Relaxed structures: BiOCl on BiTeCl

In the stack, the two sheets are strained by up to about 3% to share a cell.

The stack (Bi35Cl35O24Te11), relaxed in r2SCAN+rVV10:
105
Lattice="11.3947 0 0 0.3959 15.3519 0 0 0 25.9564" pbc="T T F"
Te 4.855 0.954 7.027
Te 0.751 2.348 7.024
Te 8.035 3.746 7.024
Te 3.928 5.138 7.024
Te 11.216 6.535 7.021
Te 7.103 7.934 7.021
Te 2.996 9.327 7.021
Te 10.286 10.728 7.02
Te 6.173 12.123 7.023
Te 2.07 13.515 7.025
Te 9.358 14.917 7.023
Bi 0.003 0 8.774
Bi 7.289 1.392 8.777
Bi 3.181 2.788 8.78
Bi 10.469 4.183 8.771
Bi 6.357 5.577 8.771
Bi 2.253 6.976 8.772
Bi 9.542 8.369 8.76
Bi 5.431 9.767 8.771
Bi 1.328 11.164 8.768
Bi 8.614 12.56 8.768
Bi 4.506 13.954 8.779
Cl 8.813 6.032 10.339
Cl 0.582 8.798 10.348
Cl 7.857 10.229 10.332
Cl 2.43 0.443 10.394
Cl 9.727 1.839 10.375
Cl 5.618 3.252 10.387
Cl 1.518 4.622 10.38
Cl 4.691 7.433 10.373
Cl 3.75 11.613 10.382
Cl 11.026 12.995 10.358
Cl 6.926 14.415 10.376
Cl 0.361 2.086 13.601
Cl 4.15 2.082 13.607
Cl 7.944 2.085 13.605
Cl 0.447 5.935 13.608
Cl 4.25 5.91 13.613
Cl 8.037 5.921 13.644
Cl 0.556 9.783 13.638
Cl 4.357 9.756 13.602
Cl 0.67 13.609 13.629
Cl 4.455 13.604 13.599
Cl 8.263 13.588 13.612
Cl 8.16 9.748 13.652
Bi 2.21 0.173 15.002
Bi 6.006 0.173 15.006
Bi 9.806 0.173 15.009
Bi 2.309 4.009 15.005
Bi 6.105 4.009 15.006
Bi 9.906 4.009 15.011
Bi 2.408 7.848 15.011
Bi 6.204 7.848 15.011
Bi 10.005 7.847 15.015
Bi 2.507 11.687 15.008
Bi 6.303 11.688 15.011
Bi 10.103 11.688 15.012
O 0.309 0.172 16.298
O 4.109 0.17 16.298
O 7.906 0.17 16.297
O 2.258 2.09 16.285
O 6.056 2.088 16.285
O 9.854 2.09 16.284
O 0.407 4.008 16.298
O 4.204 4.006 16.299
O 8.005 4.006 16.299
O 2.356 5.927 16.284
O 6.153 5.926 16.288
O 9.954 5.926 16.288
O 0.509 7.846 16.301
O 4.303 7.845 16.3
O 8.103 7.844 16.303
O 2.458 9.765 16.286
O 6.252 9.765 16.287
O 10.054 9.766 16.291
O 0.609 11.686 16.302
O 4.406 11.684 16.299
O 8.202 11.684 16.301
O 2.558 13.604 16.286
O 6.353 13.603 16.284
O 10.152 13.605 16.287
Bi 0.361 2.09 17.572
Bi 4.157 2.09 17.571
Bi 7.955 2.091 17.572
Bi 0.459 5.928 17.573
Bi 4.257 5.927 17.573
Bi 8.054 5.928 17.572
Bi 0.558 9.767 17.573
Bi 4.356 9.767 17.574
Bi 8.154 9.766 17.573
Bi 0.658 13.605 17.572
Bi 4.454 13.606 17.572
Bi 8.253 13.605 17.573
Cl 2.209 0.167 18.985
Cl 6.007 0.167 18.985
Cl 9.805 0.167 18.985
Cl 2.307 4.005 18.985
Cl 6.106 4.004 18.985
Cl 9.904 4.004 18.985
Cl 2.407 7.843 18.985
Cl 6.204 7.842 18.985
Cl 10.004 7.842 18.985
Cl 2.507 11.681 18.985
Cl 6.304 11.681 18.985
Cl 10.102 11.681 18.985
